Relaxed structures: I4/mmm Sr3Ti2O7(001) on Pm-3m SrTiO3(100)

5 cells of Sr3Ti2O7(001) on 5 of SrTiO3(100), with [210] along [012]; the film is strained by +0.1% and +0.1% in the plane and +0.1% along its normal. The learned potential PET-MAD placed the film on the substrate, for up to three pairs of terminations. DFT then relaxed up to 6 Å on each side of the interface, with the rest of the substrate held and the rest of the film rigid, and the same atoms of each slab alone.

The interface (145 O, 55 Sr and 45 Ti atoms), relaxed in r2SCAN+rVV10:
245
Lattice="3.902 7.804 0 -7.804 3.902 0 0 0 51.2" pbc="T T F"
O -1.954 1.948 6.574
O -5.856 5.85 6.574
O -1.954 5.85 6.574
O 1.948 5.85 6.574
O -1.954 9.752 6.574
Sr -7.8 3.904 6.782
Sr -3.898 3.904 6.782
Sr 0.004 3.904 6.782
Sr -3.898 7.806 6.782
Sr 0.004 7.806 6.782
O -0.001 1.949 8.52
Ti -1.95 1.952 8.474
O -5.854 3.9 8.519
O -1.952 3.9 8.519
O 1.95 3.9 8.519
Ti -5.852 5.854 8.474
O -3.903 5.851 8.52
Ti -1.95 5.854 8.474
O -0.001 5.851 8.52
Ti 1.952 5.854 8.474
O -1.952 7.802 8.519
O 1.95 7.802 8.519
O -3.903 9.753 8.52
Ti -1.95 9.756 8.474
O -0.001 9.753 8.52
O -1.952 1.949 10.485
Sr -7.802 3.903 10.528
Sr -3.9 3.903 10.528
Sr 0.002 3.903 10.528
O -5.854 5.851 10.485
O -1.952 5.851 10.485
O 1.95 5.851 10.485
Sr -3.9 7.805 10.528
Sr 0.002 7.805 10.528
O -1.952 9.753 10.485
O -3.902 1.951 12.421
Ti -1.951 1.951 12.421
O 0 1.951 12.421
O -5.853 3.902 12.421
O -1.951 3.902 12.421
O 1.951 3.902 12.421
Ti -5.853 5.853 12.421
O -3.902 5.853 12.421
Ti -1.951 5.853 12.421
O 0 5.853 12.421
Ti 1.951 5.853 12.421
O -1.951 7.804 12.421
O 1.951 7.804 12.421
O -3.902 9.755 12.421
Ti -1.951 9.755 12.421
Sr 0 0 14.371
O -1.951 1.951 14.371
Sr -3.902 3.902 14.371
Sr 0 3.902 14.371
O -5.853 5.853 14.371
O -1.951 5.853 14.371
O 1.951 5.853 14.371
Sr -3.902 7.804 14.371
Sr 0 7.804 14.371
O -1.951 9.755 14.371
O -3.902 1.951 16.322
Ti -1.951 1.951 16.322
O 0 1.951 16.322
O -5.853 3.902 16.322
O -1.951 3.902 16.322
O 1.951 3.902 16.322
Ti -5.853 5.853 16.322
O -3.902 5.853 16.322
Ti -1.951 5.853 16.322
O 0 5.853 16.322
Ti 1.951 5.853 16.322
O -1.951 7.804 16.322
O 1.951 7.804 16.322
O -3.902 9.755 16.322
Ti -1.951 9.755 16.322
Sr 0 0 18.273
O -1.951 1.951 18.273
Sr -3.902 3.902 18.273
Sr 0 3.902 18.273
O -5.853 5.853 18.273
O -1.951 5.853 18.273
O 1.951 5.853 18.273
Sr -3.902 7.804 18.273
Sr 0 7.804 18.273
O -1.951 9.755 18.273
O 0.017 1.929 20.127
O -3.899 9.767 20.136
Ti -1.964 1.977 20.158
O -1.971 3.916 20.169
Ti -1.972 5.86 20.164
O -1.901 7.792 20.169
Ti -1.99 9.749 20.162
O -3.887 1.949 20.312
O -5.827 3.874 20.261
O 0.007 5.833 20.255
Ti 1.959 5.843 20.294
Ti -5.904 5.878 20.291
O -3.887 5.863 20.264
O -5.843 7.796 20.267
O 1.947 7.82 20.275
O -1.674 2.081 22.094
Sr 0.03 7.699 22.143
O -2.178 9.643 22.123
Sr -0.001 0.003 22.233
Sr -3.992 4.053 22.192
O -5.927 5.83 22.234
O 2.016 5.827 22.219
O -1.928 5.867 22.209
Sr 0.161 3.957 22.404
Sr -4.091 7.771 22.47
O -3.89 1.956 23.64
Ti -2.041 2.052 23.81
Ti -1.897 9.706 23.865
Ti -1.943 5.864 23.995
O 1.902 7.91 24.022
O -5.805 3.764 24.168
O -1.973 3.878 24.174
O 0.041 5.89 24.239
O -1.811 7.809 24.241
O -0.105 1.875 24.318
O -3.795 5.792 24.255
O -3.858 9.743 24.271
Ti 2.011 6.104 24.424
O -5.876 7.67 24.383
Ti -6.043 5.776 24.474
O -6.068 5.485 26.318
O 2.098 6.397 26.254
Sr -0.405 7.216 26.545
O -3.961 2.063 26.628
Sr -3.604 4.699 26.582
Sr -2.926 10.205 26.727
Sr -1.101 1.811 26.768
O -0.944 4.572 26.756
O -3.144 7.452 26.776
Sr 1.938 4 26.876
O -0.064 0.134 28.267
Ti -3.956 2.065 28.47
O 0.333 2.831 28.545
O -5.174 3.647 28.489
Ti -0.868 4.473 28.546
O 1.159 8.304 28.465
O -2.407 3.244 28.625
Ti -3.129 7.502 28.555
O -1.599 8.711 28.638
O -4.34 9.15 28.581
Ti -6.269 5.197 28.668
O 0.76 5.61 28.665
O -4.77 6.348 28.694
Ti 2.269 6.756 28.68
O -2.005 5.986 28.806
Sr -3.515 4.786 30.548
O -6.385 5.12 30.507
O 2.352 6.852 30.511
Sr -1.28 1.772 30.55
O -3.952 2.075 30.566
Sr 1.898 4.026 30.562
O -0.8 4.371 30.613
Sr -0.493 7.175 30.553
O -3.214 7.598 30.623
Sr -2.727 10.195 30.551
O -0.055 0.128 32.513
Ti -3.958 2.08 32.542
O 0.333 2.86 32.513
O -2.396 3.25 32.513
O -5.129 3.64 32.513
Ti -0.836 4.422 32.542
Ti -6.299 5.202 32.542
O 0.725 5.591 32.513
O -2.008 5.982 32.513
O -4.738 6.371 32.513
Ti 2.286 6.763 32.542
Ti -3.177 7.543 32.542
O 1.114 8.323 32.513
O -1.616 8.713 32.513
O -4.349 9.103 32.513
Sr -1.226 1.69 34.312
Sr 1.895 4.031 34.312
Sr -3.567 4.812 34.312
Sr -0.446 7.153 34.312
Sr -2.787 10.274 34.312
O -3.958 2.08 34.5
O -0.836 4.421 34.5
O -6.299 5.202 34.5
O 2.285 6.762 34.5
O -3.177 7.543 34.5
O -1.226 1.688 36.791
O 1.895 4.029 36.791
O -3.567 4.809 36.791
O -0.446 7.15 36.791
O -2.787 10.272 36.791
Sr -3.957 2.08 36.979
Sr -0.836 4.421 36.979
Sr -6.299 5.201 36.979
Sr 2.286 6.762 36.979
Sr -3.177 7.543 36.979
Ti -1.226 1.69 38.749
Ti 1.895 4.031 38.749
Ti -3.567 4.811 38.749
Ti -0.446 7.152 38.749
Ti -2.787 10.274 38.749
O -0.057 0.128 38.777
O 0.335 2.859 38.778
O -2.398 3.249 38.777
O -5.128 3.64 38.778
O 0.723 5.591 38.777
O -2.006 5.981 38.778
O -4.739 6.371 38.777
O 1.116 8.322 38.778
O -1.618 8.712 38.777
O -4.347 9.103 38.778
O -1.228 1.687 40.716
Sr -3.95 2.083 40.701
O 1.893 4.028 40.716
Sr -0.828 4.424 40.701
O -3.57 4.809 40.716
Sr -6.291 5.204 40.701
Sr 2.294 6.765 40.701
O -0.448 7.15 40.716
Sr -3.169 7.545 40.701
O -2.789 10.271 40.716
O -0.056 0.128 42.682
Ti -1.214 1.694 42.722
O 0.334 2.858 42.681
O -2.398 3.249 42.682
O -5.129 3.638 42.681
Ti 1.907 4.035 42.722
Ti -3.555 4.815 42.722
O 0.724 5.59 42.682
O -2.007 5.979 42.681
O -4.739 6.371 42.682
Ti -0.434 7.156 42.722
O 1.114 8.321 42.681
O -1.617 8.712 42.682
O -4.349 9.101 42.681
Ti -2.775 10.278 42.722
Sr -3.945 2.084 44.424
Sr -0.823 4.426 44.424
Sr -6.286 5.206 44.424
Sr 2.298 6.767 44.424
Sr -3.164 7.547 44.424
O -1.23 1.686 44.628
O 1.891 4.027 44.628
O -3.571 4.808 44.628
O -0.45 7.149 44.628
O -2.791 10.27 44.628

The strained slab of I4/mmm Sr3Ti2O7(001) alone (70 O, 30 Sr and 20 Ti atoms), relaxed in r2SCAN+rVV10:
120
Lattice="3.902 7.804 0 -7.804 3.902 0 0 0 32" pbc="T T F"
O -3.952 2.08 7.015
O -0.832 4.422 7.015
O -6.293 5.201 7.015
O 2.289 6.762 7.014
O -3.174 7.542 7.015
Sr -1.228 1.696 7.22
Sr 1.897 4.038 7.22
Sr -3.567 4.818 7.22
Sr -0.444 7.158 7.22
Sr -2.786 10.28 7.22
Ti -3.957 2.086 8.926
Ti -0.835 4.427 8.925
Ti -6.298 5.208 8.925
Ti 2.287 6.768 8.926
Ti -3.176 7.549 8.926
O -0.052 0.13 8.964
O 0.338 2.861 8.964
O -2.393 3.252 8.966
O -5.125 3.642 8.965
O 0.728 5.593 8.965
O -2.003 5.983 8.965
O -4.735 6.373 8.966
O 1.118 8.324 8.966
O -1.613 8.715 8.964
O -4.344 9.105 8.965
Sr -1.224 1.695 10.94
O -3.955 2.081 10.925
Sr 1.897 4.036 10.94
O -0.832 4.423 10.925
Sr -3.565 4.816 10.94
O -6.296 5.203 10.925
O 2.289 6.764 10.925
Sr -0.443 7.157 10.94
O -3.174 7.545 10.925
Sr -2.785 10.279 10.941
O -0.052 0.131 12.868
Ti -3.954 2.083 12.897
O 0.336 2.862 12.868
O -2.393 3.252 12.868
O -5.126 3.643 12.868
Ti -0.833 4.424 12.897
Ti -6.296 5.204 12.897
O 0.728 5.593 12.868
O -2.005 5.984 12.868
O -4.734 6.374 12.868
Ti 2.289 6.765 12.897
Ti -3.174 7.545 12.897
O 1.117 8.325 12.868
O -1.613 8.715 12.868
O -4.346 9.106 12.868
Sr -1.223 1.692 14.666
Sr 1.899 4.034 14.666
Sr -3.564 4.814 14.666
Sr -0.443 7.155 14.666
Sr -2.784 10.277 14.666
O -3.954 2.082 14.854
O -0.833 4.423 14.854
O -6.296 5.204 14.854
O 2.289 6.765 14.854
O -3.174 7.545 14.854
O -1.223 1.69 17.146
O 1.899 4.031 17.146
O -3.564 4.812 17.146
O -0.443 7.153 17.146
O -2.784 10.274 17.146
Sr -3.954 2.082 17.333
Sr -0.833 4.423 17.333
Sr -6.296 5.204 17.333
Sr 2.289 6.764 17.333
Sr -3.174 7.545 17.333
O -0.054 0.13 19.131
Ti -1.223 1.692 19.103
O 0.338 2.862 19.133
O -2.395 3.252 19.131
O -5.125 3.642 19.133
Ti 1.899 4.033 19.103
Ti -3.564 4.814 19.103
O 0.726 5.593 19.131
O -2.003 5.983 19.133
O -4.736 6.373 19.131
Ti -0.442 7.155 19.103
O 1.119 8.325 19.133
O -1.615 8.714 19.131
O -4.344 9.105 19.133
Ti -2.784 10.276 19.103
O -1.225 1.689 21.07
Sr -3.946 2.085 21.055
O 1.896 4.031 21.07
Sr -0.825 4.426 21.055
O -3.566 4.811 21.07
Sr -6.288 5.207 21.055
Sr 2.297 6.767 21.055
O -0.445 7.152 21.07
Sr -3.166 7.548 21.055
O -2.786 10.274 21.07
O -0.053 0.13 23.037
O 0.337 2.86 23.036
O -2.394 3.252 23.037
O -5.126 3.641 23.036
O 0.727 5.593 23.037
O -2.004 5.982 23.036
O -4.736 6.373 23.037
O 1.117 8.323 23.036
O -1.614 8.714 23.037
O -4.346 9.103 23.036
Ti -1.211 1.696 23.076
Ti 1.911 4.037 23.076
Ti -3.552 4.818 23.076
Ti -0.431 7.159 23.076
Ti -2.772 10.28 23.076
Sr -3.942 2.087 24.779
Sr -0.82 4.428 24.779
Sr -6.283 5.208 24.779
Sr 2.302 6.769 24.779
Sr -3.161 7.549 24.779
O -1.227 1.688 24.983
O 1.895 4.03 24.983
O -3.568 4.81 24.983
O -0.447 7.151 24.983
O -2.788 10.273 24.983

The interface (145 O, 55 Sr and 45 Ti atoms), relaxed in r2SCAN+rVV10:
245
Lattice="3.902 7.804 0 -7.804 3.902 0 0 0 51.2" pbc="T T F"
O -3.856 1.98 6.622
O 0.046 1.979 6.622
O -5.815 3.937 6.616
O -1.913 3.937 6.616
O -3.856 5.881 6.622
O 0.046 5.881 6.622
O -5.815 7.839 6.616
O -1.913 7.839 6.616
O 1.989 7.839 6.616
O -3.856 9.783 6.622
Ti -2.012 1.904 6.71
Ti -5.914 5.806 6.71
Ti -2.012 5.806 6.71
Ti 1.89 5.806 6.71
Ti -2.012 9.708 6.71
Sr -3.937 3.886 8.45
Sr -0.035 3.886 8.45
Sr -3.937 7.787 8.45
Sr -0.035 7.787 8.45
Sr 3.867 7.787 8.45
O -1.932 1.957 8.55
O -5.834 5.859 8.55
O -1.932 5.859 8.55
O 1.97 5.859 8.55
O -1.932 9.761 8.55
Ti -1.994 1.948 10.518
O -3.88 1.952 10.5
O 0.022 1.952 10.5
O -5.825 3.902 10.501
O -1.923 3.902 10.501
Ti -5.896 5.85 10.518
Ti -1.994 5.85 10.518
Ti 1.908 5.85 10.518
O -3.88 5.854 10.5
O 0.022 5.854 10.5
O -5.825 7.804 10.501
O -1.923 7.804 10.501
O 1.979 7.804 10.501
O -3.88 9.756 10.5
Ti -1.994 9.752 10.518
Sr 0 0 12.44
O -1.951 1.951 12.44
Sr -3.902 3.902 12.44
Sr 0 3.902 12.44
O -5.853 5.853 12.44
O -1.951 5.853 12.44
O 1.951 5.853 12.44
Sr -3.902 7.804 12.44
Sr 0 7.804 12.44
O -1.951 9.755 12.44
O -3.902 1.951 14.391
Ti -1.951 1.951 14.391
O 0 1.951 14.391
O -5.853 3.902 14.391
O -1.951 3.902 14.391
O 1.951 3.902 14.391
Ti -5.853 5.853 14.391
O -3.902 5.853 14.391
Ti -1.951 5.853 14.391
O 0 5.853 14.391
Ti 1.951 5.853 14.391
O -1.951 7.804 14.391
O 1.951 7.804 14.391
O -3.902 9.755 14.391
Ti -1.951 9.755 14.391
Sr 0 0 16.342
O -1.951 1.951 16.342
Sr -3.902 3.902 16.342
Sr 0 3.902 16.342
O -5.853 5.853 16.342
O -1.951 5.853 16.342
O 1.951 5.853 16.342
Sr -3.902 7.804 16.342
Sr 0 7.804 16.342
O -1.951 9.755 16.342
O -3.902 1.951 18.293
Ti -1.951 1.951 18.293
O 0 1.951 18.293
O -5.853 3.902 18.293
O -1.951 3.902 18.293
O 1.951 3.902 18.293
Ti -5.853 5.853 18.293
O -3.902 5.853 18.293
Ti -1.951 5.853 18.293
O 0 5.853 18.293
Ti 1.951 5.853 18.293
O -1.951 7.804 18.293
O 1.951 7.804 18.293
O -3.902 9.755 18.293
Ti -1.951 9.755 18.293
Sr -0.017 0.013 20.19
O -1.932 1.896 20.226
Sr -3.88 3.928 20.194
Sr -0.013 3.916 20.185
O -1.963 5.89 20.198
O 1.97 5.879 20.247
Sr -3.891 7.789 20.198
Sr 0 7.789 20.194
O -5.862 5.849 20.251
O -1.97 9.744 20.268
O -1.928 3.888 22
O -0.01 5.883 22.116
O 0.023 1.935 22.245
O -3.904 1.952 22.183
Ti -1.941 2.025 22.227
O 1.955 3.923 22.182
Ti -5.815 5.893 22.229
O -3.899 5.85 22.15
Ti 1.877 5.866 22.226
O 1.965 7.822 22.245
Ti -1.923 9.721 22.206
O -5.863 3.899 22.254
Ti -1.947 5.821 22.275
O -1.961 7.792 22.255
O -3.911 9.759 22.259
Sr -3.899 11.643 23.795
Sr 0.042 3.799 24.023
Sr -4.072 3.94 24.005
Sr -3.885 7.945 23.958
Sr 0.124 7.929 24.003
O -1.967 2.141 24.139
O -1.948 5.554 24.078
O 1.763 5.882 24.178
O -5.708 5.968 24.181
O -1.908 9.68 24.204
O 0.291 3.278 26.558
O -4.967 3.962 26.576
O 0.951 8.507 26.598
O -4.281 9.292 26.619
Sr 0.902 5.892 26.737
O -2.111 6.565 26.685
Sr -1.686 9.153 26.729
Sr -2.324 3.491 26.781
Sr -4.862 6.568 26.766
Sr -0.071 0.52 26.96
O -1.24 2.014 28.498
Ti -5.08 3.96 28.545
O -0.862 4.755 28.526
O -6.315 5.533 28.507
Ti -2.016 6.347 28.489
O 2.303 7.093 28.522
Ti 1.056 8.602 28.527
Ti -4.315 9.388 28.542
O -2.787 10.633 28.521
O -3.948 2.404 28.582
Ti 0.317 3.239 28.56
O 1.884 4.359 28.575
O -3.575 5.155 28.586
O -0.443 7.462 28.686
O -3.18 7.899 28.735
Sr -0.076 0.445 30.541
O 0.305 3.186 30.496
Sr -2.401 3.599 30.533
O -5.139 3.978 30.509
Sr 0.708 5.942 30.539
Sr -4.709 6.697 30.537
O 1.146 8.655 30.525
Sr -1.621 9.023 30.546
O -4.372 9.485 30.535
O -2.015 6.281 30.571
O -1.232 2.022 32.471
O -3.965 2.412 32.471
Ti 0.329 3.193 32.5
Ti -5.134 3.974 32.5
O 1.89 4.363 32.471
O -0.843 4.753 32.471
O -3.573 5.143 32.471
O -6.306 5.534 32.471
Ti -2.013 6.315 32.5
O 2.279 7.095 32.471
O -0.451 7.484 32.471
O -3.184 7.875 32.471
Ti 1.109 8.656 32.5
Ti -4.354 9.436 32.5
O -2.792 10.606 32.471
Sr -0.061 0.462 34.269
Sr -2.402 3.583 34.269
Sr 0.719 5.924 34.269
Sr -4.744 6.705 34.269
Sr -1.622 9.046 34.269
O 0.329 3.193 34.457
O -5.134 3.973 34.457
O -2.012 6.314 34.457
O 1.109 8.656 34.457
O -4.354 9.436 34.457
O -0.061 0.46 36.749
O -2.403 3.581 36.749
O 0.719 5.922 36.749
O -4.744 6.703 36.749
O -1.622 9.044 36.749
Sr 0.329 3.193 36.936
Sr -5.134 3.973 36.936
Sr -2.012 6.314 36.936
Sr 1.109 8.655 36.936
Sr -4.353 9.436 36.936
Ti -0.061 0.461 38.706
O -1.234 2.021 38.734
O -3.963 2.412 38.736
Ti -2.402 3.583 38.706
O 1.888 4.362 38.734
O -0.841 4.753 38.736
O -3.575 5.143 38.734
O -6.304 5.533 38.736
Ti 0.719 5.924 38.706
Ti -4.744 6.704 38.706
O 2.28 7.094 38.736
O -0.453 7.484 38.734
O -3.183 7.874 38.736
Ti -1.622 9.046 38.706
O -2.794 10.605 38.734
O -0.064 0.459 40.673
Sr 0.337 3.196 40.658
O -2.405 3.58 40.673
Sr -5.126 3.976 40.658
O 0.717 5.922 40.673
Sr -2.004 6.317 40.658
O -4.746 6.702 40.673
Sr 1.117 8.658 40.658
O -1.624 9.043 40.673
Sr -4.346 9.439 40.658
O -1.233 2.021 42.64
O -3.964 2.41 42.639
O 1.889 4.362 42.64
O -0.843 4.751 42.639
O -3.574 5.143 42.64
O -6.305 5.532 42.639
O 2.279 7.092 42.639
O -0.452 7.484 42.64
O -3.184 7.873 42.639
O -2.794 10.605 42.64
Ti -0.049 0.465 42.679
Ti -2.39 3.587 42.679
Ti 0.731 5.928 42.679
Ti -4.732 6.709 42.679
Ti -1.61 9.05 42.679
Sr 0.341 3.197 44.382
Sr -5.121 3.978 44.382
Sr -2 6.319 44.382
Sr 1.122 8.66 44.382
Sr -4.341 9.44 44.382
O -0.066 0.458 44.586
O -2.407 3.579 44.586
O 0.715 5.921 44.586
O -4.748 6.701 44.586
O -1.626 9.042 44.586
